Relaxed structures from a DFT study of the reaction O-W(NtBu)2(NMe2)* + H2O → O-W(NtBu)2(OH)* + HNMe2 (co-reactant's ligand exchange; following O-H* + W(NtBu)2(NMe2)2 → O-W(NtBu)2(NMe2)* + HNMe2; the grafted W is bonded to one O of the surface) on α-cristobalite SiO2(101) with 4.9 single silanols per nm²

They can include metastable forms and reference structures, such as a clean host or a free molecule. Learned potentials proposed many of the starting structures, and made any amorphous part.

A slab (C8H34N2O65Si32W), relaxed in r2SCAN+rVV10 with the first 40 atoms held:
142
Lattice="12.8567 0 0 -2.0524 12.6918 0 0 0 27.5" pbc="T T F"
H 7.08 2.814 6
H 3.353 5.987 6
H -0.375 9.16 6
H 8.755 12.333 6
H 1.73 0.184 6.474
H 10.859 3.357 6.474
H 7.132 6.53 6.474
H 3.405 9.703 6.474
O 5.86 1.102 7.332
O 2.133 4.275 7.332
O 11.262 7.448 7.332
O 7.535 10.621 7.332
Si 6.589 2.542 7.355
Si 2.862 5.715 7.355
Si -0.866 8.888 7.355
Si 8.264 12.061 7.355
Si 2.254 0.294 7.843
O 9.266 0.518 7.774
Si 11.383 3.467 7.843
O 5.539 3.691 7.774
Si 7.656 6.64 7.843
O 1.812 6.864 7.774
Si 3.929 9.813 7.843
O 10.942 10.037 7.774
O 0 2.816 7.898
O 9.129 5.989 7.898
O 5.402 9.162 7.898
O 1.675 12.335 7.898
Si 5.232 0.017 8.345
O 2.383 1.84 8.29
Si 1.505 3.19 8.345
O 11.512 5.013 8.29
Si 10.634 6.363 8.345
O 7.785 8.186 8.29
Si 6.907 9.536 8.345
O 4.058 11.358 8.29
O 7.806 2.577 8.414
O 4.078 5.75 8.414
O 0.351 8.923 8.414
O 9.48 12.096 8.414
Si 10.773 11.239 8.848
Si 9.104 1.719 8.851
O 10.409 2.673 8.864
Si 5.379 4.892 8.854
O 6.681 5.848 8.864
Si 1.65 8.066 8.855
O 2.955 9.018 8.865
O -0.774 12.185 8.868
O 5.258 0.655 9.832
O 1.532 3.805 9.832
O 10.682 7.002 9.825
O 6.95 10.167 9.826
O 8.898 1.148 10.345
O 10.509 10.67 10.336
O 5.199 4.329 10.358
O 1.455 7.515 10.365
O 9.285 5.273 11.212
O 5.532 8.458 11.228
O 1.797 11.627 11.176
Si 4.627 0.361 11.29
O 0.13 2.11 11.287
Si 0.911 3.529 11.291
Si 10.035 6.707 11.266
Si 6.301 9.885 11.269
O -0.118 4.729 11.633
O 8.987 7.881 11.623
O 5.269 11.07 11.618
O 3.608 1.543 11.701
Si 11.049 10.814 11.85
Si 9.418 1.315 11.869
Si 5.702 4.508 11.888
Si 1.941 7.691 11.901
O -0.331 10.169 11.933
O 10.89 0.678 12.032
O 7.187 3.914 12.095
O 3.422 7.093 12.109
O 9.553 2.872 12.288
O 5.793 6.067 12.309
O 2.031 9.247 12.344
Si 1.18 10.618 12.282
O -1.664 12.355 12.318
O 5.791 0.328 12.41
Si 12.42 1.058 12.389
O 2.092 3.57 12.386
Si 8.734 4.259 12.358
O 11.193 6.728 12.397
Si 4.968 7.451 12.372
O 7.468 9.892 12.389
O 8.378 0.536 12.826
Si 3.399 2.712 12.813
O 4.69 3.692 12.841
Si -0.347 5.861 12.764
O 0.916 6.869 12.85
Si 8.772 9.014 12.759
O 10.056 10 12.84
Si 5.083 12.194 12.774
O 1.253 11.424 13.677
O 8.944 4.976 13.812
O 5.136 8.173 13.827
O 12.573 1.737 13.854
H 9.842 4.921 14.167
O -0.687 5.15 14.191
H 6.035 8.199 14.182
O 8.446 8.301 14.186
H 4.758 10.538 14.222
O 4.96 11.481 14.225
O 3.05 2.134 14.273
H -0.312 4.273 14.339
H 8.71 7.377 14.274
H 0.273 1.268 14.501
H 3.646 1.605 14.838
H -0.151 8.002 15.246
H 2.326 8.436 15.376
H 6.448 1.048 15.475
W 0.727 11.812 15.45
O -0.999 12.661 15.619
H -1.73 12.089 15.875
H 5.467 2.446 15.965
N 3.998 0.212 16.128
C 5.993 1.558 16.324
C -0.217 8.057 16.334
N 0.658 10.29 16.283
C 2.252 8.491 16.464
H -1.211 8.418 16.605
H -0.087 7.051 16.735
H 4.222 11.569 16.725
H 3.029 9.162 16.832
H 2.427 7.493 16.871
C 0.866 8.995 16.88
H 6.787 1.885 16.998
C 5.033 0.613 17.058
C 3.74 12.077 17.56
H 3.788 2.197 17.859
H 3.053 11.386 18.051
C 4.362 1.344 18.225
H 4.506 12.374 18.279
C 0.76 9.108 18.401
H -0.22 9.491 18.689
H 3.684 0.672 18.754
H 1.524 9.783 18.791
H 5.115 1.706 18.928
H 0.898 8.127 18.859

A slab (C8H34N2O65Si32W), relaxed in r2SCAN+rVV10 with the first 40 atoms held:
142
Lattice="12.8567 0 0 -2.0524 12.6918 0 0 0 27.5" pbc="T T F"
H 7.08 2.814 6
H 3.353 5.987 6
H -0.375 9.16 6
H 8.755 12.333 6
H 1.73 0.184 6.474
H 10.859 3.357 6.474
H 7.132 6.53 6.474
H 3.405 9.703 6.474
O 5.86 1.102 7.332
O 2.133 4.275 7.332
O 11.262 7.448 7.332
O 7.535 10.621 7.332
Si 6.589 2.542 7.355
Si 2.862 5.715 7.355
Si -0.866 8.888 7.355
Si 8.264 12.061 7.355
Si 2.254 0.294 7.843
O 9.266 0.518 7.774
Si 11.383 3.467 7.843
O 5.539 3.691 7.774
Si 7.656 6.64 7.843
O 1.812 6.864 7.774
Si 3.929 9.813 7.843
O 10.942 10.037 7.774
O 0 2.816 7.898
O 9.129 5.989 7.898
O 5.402 9.162 7.898
O 1.675 12.335 7.898
Si 5.232 0.017 8.345
O 2.383 1.84 8.29
Si 1.505 3.19 8.345
O 11.512 5.013 8.29
Si 10.634 6.363 8.345
O 7.785 8.186 8.29
Si 6.907 9.536 8.345
O 4.058 11.358 8.29
O 7.806 2.577 8.414
O 4.078 5.75 8.414
O 0.351 8.923 8.414
O 9.48 12.096 8.414
Si 10.771 11.236 8.846
Si 9.109 1.719 8.852
O 10.408 2.677 8.863
Si 5.379 4.892 8.851
O 6.68 5.849 8.863
Si 1.651 8.065 8.854
O 2.952 9.022 8.864
O -0.775 12.184 8.868
O 5.248 0.647 9.834
O 1.533 3.814 9.832
O 10.68 7.009 9.82
O 6.914 10.189 9.823
O 5.201 4.311 10.347
O 10.487 10.647 10.321
O 8.947 1.143 10.354
O 1.478 7.487 10.354
O 9.263 5.293 11.201
O 5.521 8.484 11.229
O 1.781 11.65 11.236
Si 4.612 0.38 11.294
O 0.147 2.096 11.258
Si 0.9 3.531 11.286
Si 10.025 6.72 11.259
Si 6.292 9.908 11.282
O -0.139 4.717 11.644
O 8.98 7.895 11.615
O 3.603 1.578 11.685
O 5.264 11.08 11.701
Si 11.06 10.786 11.824
Si 9.449 1.341 11.883
Si 5.71 4.51 11.871
Si 1.961 7.675 11.89
O -0.329 10.121 11.862
O 10.915 0.714 12.127
O 7.187 3.898 12.091
O 3.442 7.081 12.126
O -1.634 12.336 12.246
O 9.573 2.903 12.274
O 5.827 6.074 12.254
O 2.051 9.236 12.299
Si 1.158 10.582 12.285
O 5.787 0.379 12.406
Si 12.474 1.041 12.377
O 2.065 3.566 12.404
Si 8.729 4.275 12.35
O 11.185 6.735 12.385
Si 4.992 7.45 12.365
O 7.48 9.919 12.377
O 8.385 0.578 12.829
Si 3.399 2.739 12.805
O 4.68 3.727 12.834
Si -0.355 5.873 12.758
O 0.925 6.857 12.827
Si 8.773 9.029 12.753
O 10.07 9.994 12.832
Si 5.078 12.257 12.797
O 1.141 11.293 13.724
O 8.932 4.989 13.805
O 5.205 8.135 13.828
O -0.138 1.68 13.856
H 6.118 8.176 14.147
H 0.763 1.607 14.202
H 9.827 4.932 14.168
O -0.711 5.205 14.201
O 8.414 8.318 14.174
O 3.082 2.135 14.27
H 8.719 7.411 14.297
O 4.901 11.678 14.309
H -0.249 4.396 14.442
H 4.631 10.761 14.431
H 3.789 1.717 14.799
H 3.041 7.843 15.042
H 10.482 11.971 15.362
H 5.679 0.243 15.536
W 1.563 11.599 15.543
O 4.75 0.451 15.722
H 1.379 7.758 15.658
C 2.432 7.777 15.943
H 10.819 10.372 16.045
N 2.403 10.178 16.143
H 4.814 9.08 16.332
C 10.593 11.411 16.292
N 0.078 11.972 16.389
H 0.471 1.359 16.535
H 2.672 6.841 16.454
H 9.644 11.443 16.831
C 2.716 8.969 16.864
C -1.145 12.015 17.149
C 4.203 9.014 17.232
C 0.602 0.794 17.458
H 4.485 8.108 17.772
H 0.809 8.783 17.862
H 4.413 9.878 17.865
H 12.539 0.87 18.042
H 1.418 1.24 18.028
C 1.862 8.867 18.128
H -0.817 10.178 18.249
C -0.994 11.232 18.454
H 2.145 7.984 18.704
H 1.992 9.751 18.755
H -0.156 11.618 19.036
H 10.953 11.32 19.05

A slab (C8H34N2O65Si32W), relaxed in r2SCAN+rVV10 with the first 40 atoms held:
142
Lattice="12.8567 0 0 -2.0524 12.6918 0 0 0 27.5" pbc="T T F"
H 7.08 2.814 6
H 3.353 5.987 6
H -0.375 9.16 6
H 8.755 12.333 6
H 1.73 0.184 6.474
H 10.859 3.357 6.474
H 7.132 6.53 6.474
H 3.405 9.703 6.474
O 5.86 1.102 7.332
O 2.133 4.275 7.332
O 11.262 7.448 7.332
O 7.535 10.621 7.332
Si 6.589 2.542 7.355
Si 2.862 5.715 7.355
Si -0.866 8.888 7.355
Si 8.264 12.061 7.355
Si 2.254 0.294 7.843
O 9.266 0.518 7.774
Si 11.383 3.467 7.843
O 5.539 3.691 7.774
Si 7.656 6.64 7.843
O 1.812 6.864 7.774
Si 3.929 9.813 7.843
O 10.942 10.037 7.774
O 0 2.816 7.898
O 9.129 5.989 7.898
O 5.402 9.162 7.898
O 1.675 12.335 7.898
Si 5.232 0.017 8.345
O 2.383 1.84 8.29
Si 1.505 3.19 8.345
O 11.512 5.013 8.29
Si 10.634 6.363 8.345
O 7.785 8.186 8.29
Si 6.907 9.536 8.345
O 4.058 11.358 8.29
O 7.806 2.577 8.414
O 4.078 5.75 8.414
O 0.351 8.923 8.414
O 9.48 12.096 8.414
Si 9.103 1.72 8.85
O 10.409 2.672 8.864
Si 5.378 4.891 8.85
O 6.68 5.848 8.865
Si 1.649 8.066 8.859
O 2.956 9.014 8.865
Si 10.776 11.242 8.852
O -0.771 12.188 8.867
O 5.279 0.67 9.814
O 1.557 3.798 9.839
O 10.686 6.998 9.824
O 6.901 10.149 9.843
O 8.894 1.149 10.344
O 5.19 4.3 10.342
O 1.434 7.522 10.367
O 10.534 10.711 10.36
O 1.878 11.558 11.132
Si 4.64 0.321 11.247
O 0.146 2.066 11.228
O 9.255 5.274 11.191
Si 0.914 3.491 11.282
Si 10.029 6.695 11.26
O 5.533 8.465 11.33
Si 6.299 9.892 11.321
O 3.556 1.466 11.614
O -0.119 4.679 11.635
O 8.999 7.881 11.618
O 5.295 11.084 11.73
Si 9.424 1.324 11.862
Si 5.689 4.474 11.872
Si 1.927 7.667 11.906
Si 11.073 10.839 11.879
O 10.894 0.683 12.018
O -0.299 10.222 11.963
O 7.175 3.882 12.084
O 3.403 7.045 12.071
O 9.564 2.884 12.272
Si 8.718 4.257 12.339
O 5.763 6.024 12.297
Si 1.231 10.621 12.296
O 5.799 0.397 12.362
Si 12.415 1.077 12.377
O 2.076 3.481 12.415
O 11.187 6.682 12.389
Si 4.936 7.41 12.413
O 2.016 9.212 12.381
O 7.504 9.898 12.401
O -1.665 12.374 12.396
Si 3.409 2.618 12.729
O 8.404 0.554 12.842
O 4.67 3.62 12.801
Si -0.354 5.816 12.763
O 0.908 6.822 12.842
Si 8.801 9.008 12.764
O 10.086 9.992 12.842
Si 5.065 12.267 12.818
O 1.381 11.509 13.632
O 12.547 1.851 13.798
O 8.914 4.983 13.792
O 5.014 8.01 13.913
O 3.233 1.813 14.153
H -0.464 4.137 14.217
H 9.812 4.941 14.15
O -0.68 5.079 14.181
H 8.658 7.331 14.226
H 5.862 8.324 14.244
O 8.524 8.286 14.194
O 4.829 11.696 14.313
H -1.025 8.74 14.434
H 0.321 1.489 14.462
H 3.924 11.752 14.644
H 2.874 2.305 14.9
H 0.472 8.299 15.274
W 0.686 12.163 15.297
C -0.596 8.481 15.402
H 10.108 10.199 15.59
O 1.384 0.874 15.681
H -1.063 7.559 15.756
N -0.206 10.796 15.887
H 0.727 0.566 16.313
N 2.086 12.444 16.324
C -0.829 9.611 16.411
H 6.686 0.498 16.585
C 10.53 9.907 16.551
H 4.183 10.714 16.616
H 10.002 9.017 16.898
H 10.366 10.709 17.273
H 2.731 10.085 17.41
C 6.07 0.606 17.478
H 5.64 1.61 17.485
C 3.517 10.838 17.471
C 2.907 12.242 17.497
H 0.833 9.043 17.684
C -0.236 9.241 17.77
H -0.722 8.343 18.155
H 6.708 0.494 18.357
H 4.096 10.663 18.381
H -0.386 10.048 18.489
H 3.625 0.715 18.745
C 2.036 12.419 18.744
H 1.248 11.665 18.764
H 2.639 12.317 19.648
